Relaxed structures from a DFT study of SiH3N(CH3)2 adsorbed on Si-terminated HfSi(210) (axes b < c < a)

They can include metastable forms and reference structures, such as a clean host or a free molecule. Learned potentials proposed many of the starting structures, and made any amorphous part.

A slab (C2H9Hf24NSi25), relaxed in rev-vdW-DF2 with the first 20 atoms held:
61
Lattice="11.48 0 0 -4.7718 9.3161 0 0 0 22.5" pbc="T T F"
Si 0.788 1.233 6
Si 4.815 4.577 6
Si -1.598 5.891 6
Si 2.429 9.235 6
Hf 9.566 1.217 6.156
Hf 3.223 2.393 6.156
Hf 7.18 5.875 6.156
Hf 0.837 7.051 6.156
Hf 6.514 2.595 6.669
Hf 0.172 3.771 6.669
Hf 4.129 7.253 6.669
Hf -2.214 8.428 6.669
Si 4.923 0.411 6.825
Si 8.95 3.754 6.825
Si 2.537 5.069 6.825
Si 6.564 8.412 6.825
Si 2.329 3.303 8.543
Si 7.395 4.618 8.543
Si -0.057 7.961 8.543
Si 5.009 9.276 8.543
Hf 0.738 1.112 8.757
Hf 4.686 4.609 8.758
Hf -1.643 5.769 8.755
Hf 2.292 9.267 8.76
Hf 4.035 1.342 9.235
Hf 9.167 2.482 9.246
Hf 1.649 6.002 9.233
Si 0.074 3.764 9.347
Hf 6.792 7.15 9.251
Si 4.068 7.183 9.35
Si 6.456 2.525 9.396
Si -2.305 8.426 9.354
Hf 2.235 3.345 11.168
Hf 7.368 4.545 11.187
Hf 4.986 9.19 11.184
Si -0.156 2.091 11.338
Si 4.961 3.32 11.344
Si -2.551 6.743 11.312
Si 2.584 7.947 11.315
Hf -0.15 8.027 11.272
Hf 1.562 0.091 11.62
Hf -0.789 4.757 11.627
Hf 4.364 5.895 11.616
Hf 6.723 1.208 11.806
Si 3.904 1.256 12.017
Si 9.052 2.572 12.036
Si 1.639 5.817 12.036
Si 6.654 7.202 12.074
H -0.443 7.781 13.185
Si 0.616 8.867 13.869
N 6.679 0.948 14.061
H 3.544 8.908 14.211
H 5.202 2.449 14.386
H 1.406 7.8 14.572
C 7.907 0.468 14.733
H 8.668 1.266 14.724
H 6.881 2.954 14.732
H 4.352 0.092 14.81
C 6.162 2.121 14.804
H 7.689 0.184 15.779
H 6.015 1.866 15.869

A slab (C2H9Hf24NSi25), relaxed in rev-vdW-DF2 with the first 20 atoms held:
61
Lattice="11.48 0 0 -4.7718 9.3161 0 0 0 22.5" pbc="T T F"
Si 0.788 1.233 6
Si 4.815 4.577 6
Si -1.598 5.891 6
Si 2.429 9.235 6
Hf 9.566 1.217 6.156
Hf 3.223 2.393 6.156
Hf 7.18 5.875 6.156
Hf 0.837 7.051 6.156
Hf 6.514 2.595 6.669
Hf 0.172 3.771 6.669
Hf 4.129 7.253 6.669
Hf -2.214 8.428 6.669
Si 4.923 0.411 6.825
Si 8.95 3.754 6.825
Si 2.537 5.069 6.825
Si 6.564 8.412 6.825
Si 2.329 3.303 8.543
Si 7.395 4.618 8.543
Si -0.057 7.961 8.543
Si 5.009 9.276 8.543
Hf 4.688 4.609 8.745
Hf 0.74 1.111 8.77
Hf -1.642 5.767 8.761
Hf 2.294 9.266 8.759
Hf 4.024 1.345 9.237
Hf 9.178 2.486 9.245
Hf 1.639 5.995 9.232
Hf 6.793 7.146 9.239
Si 4.068 7.178 9.346
Si 6.452 2.518 9.355
Si 0.074 3.761 9.391
Si -2.301 8.42 9.361
Hf 2.252 3.321 11.171
Hf 7.381 4.525 11.18
Hf 5 9.187 11.185
Si 4.963 3.318 11.343
Si -2.55 6.733 11.304
Hf -0.138 7.964 11.266
Si 2.598 7.962 11.337
Si -0.143 2.085 11.361
Hf 1.589 0.098 11.632
Hf 6.742 1.232 11.626
Hf 4.398 5.897 11.609
Hf -0.787 4.781 11.809
Si 3.973 1.226 12.038
Si 9.03 2.513 12.038
Si 1.71 5.806 11.995
Si 6.675 7.206 12.068
H 0.135 8.318 13.159
Si -0.336 6.876 13.858
N -0.897 5.063 14.068
H 8.521 5.596 14.194
H 1.073 4.339 14.445
H -1.498 7.505 14.58
H 8.91 3.934 14.718
C -2.222 4.979 14.726
H -0.239 3.165 14.759
C 0.054 4.225 14.837
H 0.855 6.861 14.77
H -2.156 5.333 15.771
H 0.049 4.519 15.902

A slab (C2H9Hf24NSi25), relaxed in rev-vdW-DF2 with the first 20 atoms held:
61
Lattice="11.48 0 0 -4.7718 9.3161 0 0 0 22.5" pbc="T T F"
Si 0.788 1.233 6
Si 4.815 4.577 6
Si -1.598 5.891 6
Si 2.429 9.235 6
Hf 9.566 1.217 6.156
Hf 3.223 2.393 6.156
Hf 7.18 5.875 6.156
Hf 0.837 7.051 6.156
Hf 6.514 2.595 6.669
Hf 0.172 3.771 6.669
Hf 4.129 7.253 6.669
Hf -2.214 8.428 6.669
Si 4.923 0.411 6.825
Si 8.95 3.754 6.825
Si 2.537 5.069 6.825
Si 6.564 8.412 6.825
Si 2.329 3.303 8.543
Si 7.395 4.618 8.543
Si -0.057 7.961 8.543
Si 5.009 9.276 8.543
Hf 2.311 9.288 8.749
Hf 0.73 1.112 8.765
Hf 4.69 4.609 8.771
Hf -1.646 5.771 8.75
Hf 1.639 5.987 9.198
Hf 6.798 7.129 9.223
Hf 4.035 1.35 9.255
Hf 9.177 2.487 9.255
Si 0.07 3.76 9.343
Si -2.314 8.43 9.343
Si 6.459 2.533 9.409
Si 4.085 7.164 9.405
Hf 2.248 3.363 11.182
Hf 7.379 4.554 11.192
Hf -0.155 8.024 11.173
Si 2.527 7.957 11.162
Hf 4.982 9.211 11.214
Si -2.515 6.756 11.327
Si -0.142 2.11 11.36
Si 4.962 3.375 11.412
Hf 1.615 0.111 11.626
Hf -0.802 4.764 11.605
Hf 6.802 1.175 11.767
Hf 4.301 6 11.865
Si 1.557 5.87 11.974
Si 6.707 7.19 11.978
Si 3.994 1.231 12.077
Si 9.051 2.624 12.054
H 5.333 9.127 13.14
H 6.938 0.242 13.596
Si 3.764 9.112 13.606
N 3.801 7.312 14.1
H 1.681 7.162 14.301
H 5.891 7.435 14.541
H 8.82 0.484 14.914
C 2.59 6.939 14.874
C 4.961 7.079 15.003
H 2.601 5.861 15.103
H 5.065 5.998 15.196
H 2.554 7.501 15.827
H 4.82 7.592 15.972

A slab (C2H9Hf24NSi25), relaxed in rev-vdW-DF2 with the first 20 atoms held:
61
Lattice="11.48 0 0 -4.7718 9.3161 0 0 0 22.5" pbc="T T F"
Si 0.788 1.233 6
Si 4.815 4.577 6
Si -1.598 5.891 6
Si 2.429 9.235 6
Hf 9.566 1.217 6.156
Hf 3.223 2.393 6.156
Hf 7.18 5.875 6.156
Hf 0.837 7.051 6.156
Hf 6.514 2.595 6.669
Hf 0.172 3.771 6.669
Hf 4.129 7.253 6.669
Hf -2.214 8.428 6.669
Si 4.923 0.411 6.825
Si 8.95 3.754 6.825
Si 2.537 5.069 6.825
Si 6.564 8.412 6.825
Si 2.329 3.303 8.543
Si 7.395 4.618 8.543
Si -0.057 7.961 8.543
Si 5.009 9.276 8.543
Hf 4.688 4.611 8.745
Hf 0.744 1.105 8.765
Hf -1.64 5.766 8.765
Hf 2.295 9.262 8.761
Hf 4.024 1.345 9.233
Hf 1.641 5.994 9.244
Hf 6.79 7.145 9.228
Hf 9.181 2.485 9.251
Si 6.454 2.519 9.351
Si 0.081 3.748 9.365
Si 4.064 7.181 9.35
Si -2.301 8.414 9.371
Hf 2.25 3.317 11.179
Hf 7.381 4.528 11.184
Hf 4.989 9.189 11.186
Si 4.964 3.327 11.338
Si -2.549 6.731 11.325
Hf -0.152 7.963 11.275
Si -0.144 2.073 11.36
Si 2.578 7.973 11.373
Hf 6.759 1.252 11.627
Hf 4.38 5.9 11.612
Hf 1.597 0.093 11.669
Hf -0.782 4.773 11.692
Si 4.001 1.229 12.025
Si 1.69 5.804 12.01
Si 6.658 7.196 12.03
Si 9.046 2.538 12.07
H -0.168 8.163 13.256
H -0.846 5.067 13.677
Si -0.491 6.664 13.774
H -3.139 8.741 13.943
H -1.53 9.198 14.644
H 0.678 6.524 14.704
N -1.93 7.126 14.677
C -2.358 8.487 14.748
H 7.609 6.265 14.76
H -2.526 5.144 15.077
C -2.876 6.173 15.237
H -2.89 8.699 15.691
H -3 6.33 16.325
